Relaxed surfaces of Nb4TePb3 (P4/nmm)

Miller indices refer to the conventional cell with roughly a = 3.4 Å, c = 32.7 Å. A slab's termination, or an adsorbate's site, needn't be the most stable one. Unless it was free, the lattice is the bulk crystal's, which may come from another functional.

A (001) slab (8 Nb, 6 Pb and 2 Te atoms), relaxed in r2SCAN+rVV10 with the first 11 atoms held:
16
Lattice="3.4132 0 0 0 3.4132 0 0 0 44.6751" pbc="T T F"
Nb 2.56 2.56 12.047
Nb 0.853 0.853 13.655
Nb 2.56 2.56 15.219
Nb 0.853 0.853 16.827
Nb 2.56 2.56 18.396
Nb 0.853 0.853 19.958
Te 2.56 2.56 21.484
Pb 0.853 0.853 24.546
Pb 2.56 2.56 26.963
Pb 0.853 0.853 29.677
Pb 2.56 2.56 32.154
Te 0.853 0.853 7.406
Nb 2.56 2.56 8.922
Nb 0.853 0.853 10.474
Pb 0.853 0.853 34.899
Pb 2.56 2.56 37.278
